Relaxed surfaces of Ba8Bi9Au9 (P63mc)

Miller indices refer to the conventional cell with roughly a = 14.6 Å, c = 9.7 Å. A slab's termination, or an adsorbate's site, needn't be the most stable one. Unless it was free, the lattice is the bulk crystal's, which may come from another functional.

A (10-11) slab (36 Au, 32 Ba and 36 Bi atoms), relaxed in r2SCAN with the first 43 atoms held:
104
Lattice="14.6116 0 0 7.3058 15.9165 0 0 0 31.1512" pbc="T T F"
Au 12.136 12.184 12.708
Au 17.087 12.184 12.708
Au 7.306 12.197 12.878
Ba 14.612 0.007 13.012
Ba 12.222 15.893 13.02
Ba 17.001 15.893 13.02
Au 4.831 3.63 13.162
Au 9.781 3.63 13.162
Au 14.612 3.79 13.22
Bi 2.409 2.57 14.078
Bi 12.203 2.57 14.078
Bi 7.306 2.684 14.068
Ba 12.128 6.301 14.266
Ba 17.095 6.301 14.266
Bi 7.306 9.906 14.493
Bi 12.247 10.051 14.519
Bi 16.976 10.051 14.519
Au 14.612 8.776 15.309
Au 4.81 8.9 15.337
Au 9.802 8.9 15.337
Ba 9.79 12.543 15.576
Ba 19.434 12.543 15.576
Au 7.306 0.41 15.742
Au 2.495 0.354 15.842
Au 12.116 0.354 15.842
Bi 12.228 15.093 16.607
Bi 16.996 15.093 16.607
Bi 7.306 15.169 16.608
Ba 14.612 2.935 16.85
Ba 4.916 2.952 16.822
Ba 9.695 2.952 16.822
Bi 4.922 6.623 16.998
Bi 9.69 6.623 16.998
Bi 14.612 6.603 17.072
Au 12.116 5.573 17.932
Au 17.107 5.573 17.932
Au 7.306 5.462 17.959
Ba 7.306 9.197 18.103
Ba 12.179 9.253 18.086
Ba 17.044 9.253 18.086
Au 7.306 12.895 18.237
Au 12.115 12.889 18.364
Au 17.108 12.889 18.364
Ba 4.766 7.262 8.099
Bi 12.513 9.331 8.661
Bi 7.389 9.41 8.686
Au 9.987 10.41 8.693
Bi 16.747 9.464 8.793
Au 19.381 10.473 8.8
Ba 11.928 13.161 9.203
Ba 17.199 13.153 9.223
Bi 14.603 0.715 9.296
Bi 4.892 0.816 9.365
Bi 9.72 0.785 9.364
Ba 7.339 13.005 9.384
Au 14.466 11.216 9.524
Au 14.602 15.605 10.293
Au 9.743 15.696 10.296
Au 19.474 15.689 10.29
Ba 2.413 3.239 10.517
Ba 7.347 3.292 10.528
Ba 12.158 3.306 10.455
Au 7.295 7.168 10.47
Au 17.071 7.195 10.54
Au 12.153 7.26 10.589
Bi 4.881 5.844 11.35
Bi 9.738 5.878 11.324
Bi 14.616 5.857 11.305
Bi 14.611 13.13 11.726
Ba 9.753 9.495 11.788
Ba 14.605 9.362 11.943
Ba 4.898 9.509 11.881
Bi 19.508 13.344 11.961
Bi 9.716 13.373 12.012
Bi 9.656 11.789 19.249
Bi 19.564 11.76 19.184
Ba 14.612 15.724 19.16
Ba 9.723 15.499 19.314
Bi 14.624 11.979 19.415
Ba 19.466 15.512 19.415
Bi 2.437 3.337 19.716
Bi 12.175 3.293 19.734
Bi 7.29 3.331 19.804
Au 9.75 1.92 20.477
Au 4.859 1.953 20.533
Au 14.632 1.989 20.572
Ba 9.744 5.906 20.613
Ba 14.573 5.941 20.607
Ba 4.902 5.986 20.554
Au 4.846 9.374 20.768
Au 9.787 9.373 20.766
Au 14.612 9.542 20.809
Au 14.835 13.855 21.584
Bi 12.217 8.413 21.767
Bi 17.007 8.432 21.775
Bi 7.319 8.61 21.757
Ba 11.923 11.988 21.922
Ba 17.529 12.044 22.005
Bi 12.493 15.657 22.318
Au 9.793 14.788 22.408
Au 19.157 15.008 22.534
Bi 16.583 15.902 22.508
Bi 21.794 15.86 22.5
Ba 2.573 1.995 23.004

A (10-11) slab (36 Au, 32 Ba and 36 Bi atoms), relaxed in r2SCAN with the first 52 atoms held:
104
Lattice="14.6116 0 0 7.3058 15.9165 0 0 0 31.9667" pbc="T T F"
Bi 14.612 5.954 12.519
Bi 4.941 5.94 12.666
Bi 9.67 5.94 12.666
Ba 4.873 9.592 12.838
Ba 9.738 9.592 12.838
Ba 14.612 9.622 12.789
Bi 9.714 13.347 13.009
Bi 19.509 13.347 13.009
Bi 14.612 13.307 13.117
Au 12.136 12.184 13.79
Au 17.087 12.184 13.79
Au 7.306 12.197 13.96
Ba 14.612 0.007 14.094
Ba 12.222 15.893 14.103
Ba 17.001 15.893 14.103
Au 4.831 3.63 14.245
Au 9.781 3.63 14.245
Au 14.612 3.79 14.303
Bi 2.409 2.57 15.16
Bi 12.203 2.57 15.16
Bi 7.306 2.684 15.15
Ba 12.128 6.301 15.349
Ba 17.095 6.301 15.349
Bi 7.306 9.906 15.576
Bi 12.247 10.051 15.601
Bi 16.976 10.051 15.601
Au 14.612 8.776 16.391
Au 4.81 8.9 16.419
Au 9.802 8.9 16.419
Ba 9.79 12.543 16.658
Ba 19.434 12.543 16.658
Au 7.306 0.41 16.824
Au 2.495 0.354 16.924
Au 12.116 0.354 16.924
Bi 12.228 15.093 17.69
Bi 16.996 15.093 17.69
Bi 7.306 15.169 17.691
Ba 14.612 2.935 17.932
Ba 4.916 2.952 17.904
Ba 9.695 2.952 17.904
Bi 4.922 6.623 18.08
Bi 9.69 6.623 18.08
Bi 14.612 6.603 18.155
Au 7.306 5.462 19.042
Au 12.116 5.573 19.014
Au 17.107 5.573 19.014
Ba 7.306 9.197 19.185
Ba 12.179 9.253 19.169
Ba 17.044 9.253 19.169
Au 7.306 12.895 19.32
Au 12.115 12.889 19.447
Au 17.108 12.889 19.447
Bi 7.306 4.478 7.62
Au 5.447 3.044 9.049
Au 9.164 3.044 9.049
Ba 5.011 6.714 9.152
Ba 9.601 6.714 9.152
Bi 12.223 9.199 9.689
Bi 17 9.199 9.689
Au 9.835 10.478 9.701
Au 14.612 10.48 9.654
Au 19.389 10.478 9.701
Bi 7.306 9.455 9.784
Bi 4.853 0.602 10.272
Bi 9.759 0.602 10.272
Bi 14.612 0.846 10.382
Ba 12.211 12.966 10.4
Ba 17.012 12.966 10.4
Ba 7.306 13.147 10.387
Au 14.612 15.591 11.381
Au 9.694 15.707 11.384
Au 19.529 15.707 11.384
Ba 2.497 3.296 11.536
Ba 12.114 3.296 11.536
Ba 7.306 3.316 11.622
Au 12.106 7.141 11.701
Au 17.117 7.141 11.701
Au 7.306 7.234 11.674
Bi 14.612 11.772 20.08
Bi 9.653 11.839 20.374
Bi 19.571 11.839 20.374
Ba 14.612 15.511 20.414
Ba 9.797 15.568 20.441
Ba 19.426 15.568 20.441
Bi 2.601 3.359 20.824
Bi 12.011 3.359 20.824
Bi 7.306 3.332 20.886
Au 14.612 2.445 21.13
Au 4.947 1.875 21.549
Au 9.665 1.875 21.549
Ba 4.91 5.999 21.724
Ba 9.702 5.999 21.724
Ba 14.612 5.981 21.722
Au 4.824 9.44 21.878
Au 9.787 9.44 21.878
Au 14.612 9.579 21.878
Bi 7.306 8.664 22.839
Bi 12.213 8.5 22.876
Bi 17.011 8.5 22.876
Ba 12.207 12.111 22.862
Ba 17.017 12.111 22.862
Bi 11.974 15.661 23.295
Bi 17.249 15.661 23.295
Au 14.612 14.961 23.51

A (10-10) slab (18 Au, 16 Ba and 18 Bi atoms), relaxed in r2SCAN:
52
Lattice="9.6545 0 0 0 14.6116 0 0 0 29.7896" pbc="T T F"
Au 2.445 2.668 8.463
Au 2.445 11.943 8.463
Bi 2.657 0 9.218
Bi 2.361 5.299 9.172
Bi 2.361 9.313 9.172
Au 5.038 0 10.697
Ba 4.816 3.162 10.665
Ba 9.609 7.306 10.725
Ba 4.816 11.45 10.665
Ba 0.189 2.535 10.792
Ba 0.189 12.077 10.792
Bi 7.48 0 11.944
Au 2.386 0 12.047
Au 2.321 4.895 11.959
Au 2.321 9.716 11.959
Bi 7.443 4.896 12.104
Bi 7.443 9.716 12.104
Au 7.382 2.424 13.425
Bi 2.591 7.306 13.436
Au 7.382 12.187 13.425
Bi 2.536 2.449 13.526
Au 7.345 7.306 13.524
Bi 2.536 12.162 13.526
Ba 4.981 0 14.742
Ba 4.959 4.94 14.849
Ba 4.959 9.672 14.849
Ba 0.131 4.94 14.94
Ba 0.131 9.672 14.94
Ba 0.154 0 15.047
Bi 7.363 2.449 16.263
Au 2.517 7.306 16.266
Bi 7.363 12.162 16.263
Au 2.554 2.424 16.364
Bi 7.418 7.306 16.354
Au 2.554 12.187 16.364
Au 7.213 0 17.743
Bi 2.616 4.896 17.686
Bi 2.616 9.716 17.686
Bi 2.652 0 17.845
Au 7.148 4.895 17.83
Au 7.148 9.716 17.83
Ba 5.016 2.535 18.998
Ba 5.016 12.077 18.998
Au 0.21 0 19.092
Ba 9.643 3.162 19.124
Ba 4.782 7.306 19.064
Ba 9.643 11.45 19.124
Bi 7.484 0 20.571
Bi 7.189 5.299 20.618
Bi 7.189 9.313 20.618
Au 7.273 2.668 21.327
Au 7.273 11.943 21.327

A (11-21) slab (36 Au, 32 Ba and 36 Bi atoms), relaxed in r2SCAN with the first 38 atoms held:
104
Lattice="17.5131 0 0 -0.7731 17.4961 0 0 0 27.4714" pbc="T T F"
Ba 9.424 3.67 11.798
Ba 3.293 9.579 11.758
Ba 14.668 15.373 11.833
Au 7.976 0.267 12.231
Bi 6.001 2.249 12.282
Au 1.942 6.198 12.317
Bi -0.14 8.074 12.253
Au 13.334 12.005 12.29
Bi 11.321 13.984 12.319
Ba 10.056 10.467 12.731
Ba 16.072 4.674 12.765
Ba 3.917 16.261 12.806
Au 12.756 3.214 13.212
Au 6.685 9.071 13.24
Au 0.511 14.804 13.17
Bi 14.712 1.182 13.265
Bi 8.663 7.042 13.274
Bi 2.564 12.908 13.347
Ba 5.329 5.57 13.746
Ba 16.729 11.383 13.726
Bi 1.982 4.083 14.203
Bi 13.394 9.889 14.155
Au 9.268 13.72 14.205
Bi 7.375 15.784 14.205
Au 4.024 2.122 14.307
Au 15.417 7.927 14.281
Ba 0.632 0.617 14.746
Ba 12.085 6.494 14.67
Ba 5.911 12.358 14.711
Au 2.576 10.761 15.144
Bi 10.733 2.997 15.166
Au 8.767 4.995 15.23
Bi 4.643 8.876 15.195
Bi 16.132 14.708 15.232
Au 14.065 16.632 15.203
Ba 12.674 13.289 15.644
Ba 7.395 1.548 15.678
Ba 1.22 7.413 15.719
Bi 8.034 4.399 8.068
Bi 1.897 10.231 8.097
Ba 11.287 5.78 8.205
Bi 13.384 15.933 8.154
Au 9.862 2.477 8.848
Au 3.572 8.219 8.83
Ba 6.817 0.899 9.035
Bi 10.808 9.115 9.026
Au 15.113 13.964 8.982
Bi 16.925 3.253 9.089
Ba 0.579 6.779 9.058
Ba 12.138 12.468 9.062
Bi 4.702 14.963 9.096
Au 14.739 4.783 9.612
Au 8.766 10.779 9.749
Ba 7.273 7.667 9.836
Ba 1.245 13.455 9.825
Ba 13.495 1.628 9.924
Au 2.768 16.747 9.852
Au 11.486 15.768 10.117
Au 6.302 4.197 10.227
Bi 10.138 0.134 10.347
Bi 4.021 5.946 10.342
Au 0.213 10.088 10.254
Bi 15.326 11.545 10.323
Ba 2.567 2.703 10.898
Ba 7.925 14.405 10.87
Au 10.538 7.315 11.164
Bi 6.469 11.09 11.25
Bi 0.34 16.851 11.216
Au 16.747 1.534 11.294
Au 4.494 13.202 11.255
Bi 12.674 5.343 11.353
Bi 9.447 11.675 16.109
Au -0.008 3.734 16.214
Au 5.356 15.467 16.24
Bi 4.231 0.123 16.305
Bi 15.551 5.867 16.262
Au 11.533 9.65 16.272
Ba 14.12 2.517 16.563
Ba 7.996 8.375 16.571
Bi 6.616 5.139 17.14
Bi 0.579 11.161 17.13
Bi 11.982 16.796 17.148
Au 15.709 12.684 17.187
Au 10.63 1.18 17.337
Au 4.434 6.97 17.295
Ba 8.623 15.311 17.541
Ba 14.808 9.291 17.596
Au 1.833 0.357 17.678
Ba 3.239 3.531 17.685
Au 13.213 6.188 17.703
Au 7.313 11.976 17.86
Bi 17.316 2.03 18.409
Bi 11.158 7.856 18.441
Ba 3.797 10.384 18.406
Bi 5.303 13.713 18.393
Ba 15.401 15.991 18.422
Ba 9.963 4.399 18.451
Au 7.094 2.838 18.629
Au 0.854 8.793 18.571
Au 12.249 14.455 18.622
Bi 2.65 6.861 19.35
Ba 10.816 11.237 19.281
Bi 8.857 0.925 19.42
Bi 14.068 12.543 19.417

A (20-21) slab (36 Au, 32 Ba and 36 Bi atoms), relaxed in r2SCAN with the first 44 atoms held:
104
Lattice="14.6116 0 0 7.3058 23.0861 0 0 0 26.8528" pbc="T T F"
Au 12.136 18.488 11.486
Au 17.087 18.488 11.486
Au 7.306 18.658 11.487
Ba 9.79 21.374 11.639
Ba 19.434 21.374 11.639
Au 14.612 0.968 11.799
Au 4.81 1.094 11.785
Au 9.802 1.094 11.785
Bi 4.897 12.23 12.382
Bi 9.714 12.23 12.382
Bi 14.612 12.228 12.497
Ba 7.306 15.021 12.548
Ba 12.222 14.995 12.566
Ba 17.001 14.995 12.566
Bi 9.714 17.792 12.702
Bi 19.509 17.792 12.702
Bi 14.612 17.897 12.654
Au 7.306 5.827 13.192
Au 2.496 5.864 13.314
Au 12.115 5.864 13.314
Ba 14.612 8.644 13.412
Ba 4.873 8.632 13.469
Ba 9.738 8.632 13.469
Au 12.136 11.393 13.505
Au 17.087 11.393 13.505
Au 7.306 11.462 13.661
Bi 12.228 22.585 14.108
Bi 16.996 22.585 14.108
Bi 7.306 22.592 14.185
Ba 2.432 2.342 14.26
Ba 7.306 2.295 14.294
Ba 12.179 2.342 14.26
Bi 14.612 5.094 14.378
Bi 4.941 5.131 14.521
Bi 9.67 5.131 14.521
Au 14.612 16.309 14.989
Au 9.801 16.289 15.102
Au 19.422 16.289 15.102
Ba 7.306 19.059 15.194
Ba 12.222 19.065 15.163
Ba 17.001 19.065 15.163
Au 9.801 21.906 15.338
Au 19.422 21.906 15.338
Au 14.612 21.811 15.401
Au 9.962 20.593 8.447
Au 19.261 20.593 8.447
Ba 4.593 0.287 8.46
Ba 10.019 0.287 8.46
Bi 12.171 14.374 8.787
Bi 17.052 14.374 8.787
Bi 7.306 14.453 8.782
Bi 7.306 19.984 8.98
Ba 14.612 16.999 9.104
Ba 9.779 17.19 9.114
Ba 19.444 17.19 9.114
Bi 12.585 19.973 9.114
Bi 16.638 19.973 9.114
Au 14.612 21.991 9.706
Ba 7.306 11.035 10.036
Au 4.879 13.825 10.035
Au 9.732 13.825 10.035
Au 14.612 8.341 10.139
Ba 12.2 10.992 10.05
Ba 17.024 10.992 10.05
Au 14.612 13.699 10.057
Au 4.843 8.347 10.207
Au 9.769 8.347 10.207
Bi 7.306 1.665 10.434
Bi 2.351 1.867 10.586
Bi 12.26 1.867 10.586
Bi 2.414 7.269 10.747
Bi 7.306 7.261 10.67
Bi 12.198 7.269 10.747
Ba 4.764 4.514 10.919
Ba 9.848 4.514 10.919
Ba 4.82 12.866 16.016
Ba 9.791 12.866 16.016
Bi 12.312 10.146 16.106
Bi 16.911 10.146 16.106
Bi 7.306 10.196 16.191
Bi 7.306 15.581 16.224
Bi 12.213 15.533 16.256
Bi 17.01 15.533 16.256
Au 4.79 9.259 16.623
Au 9.822 9.259 16.623
Au 14.612 8.76 16.652
Au 4.838 3.445 16.773
Au 9.773 3.445 16.773
Au 14.612 3.609 16.754
Ba 2.552 6.356 16.865
Ba 12.06 6.356 16.865
Ba 4.862 0.207 17.739
Ba 9.75 0.207 17.739
Ba 14.612 0.187 17.789
Bi 9.802 20.601 17.847
Bi 19.421 20.601 17.847
Bi 14.612 20.526 17.947
Bi 7.306 2.964 17.958
Bi 2.398 2.946 18.05
Bi 12.214 2.946 18.05
Ba 14.612 16.928 18.38
Au 12.178 19.436 18.404
Au 17.045 19.436 18.404
Au 7.306 19.825 18.395
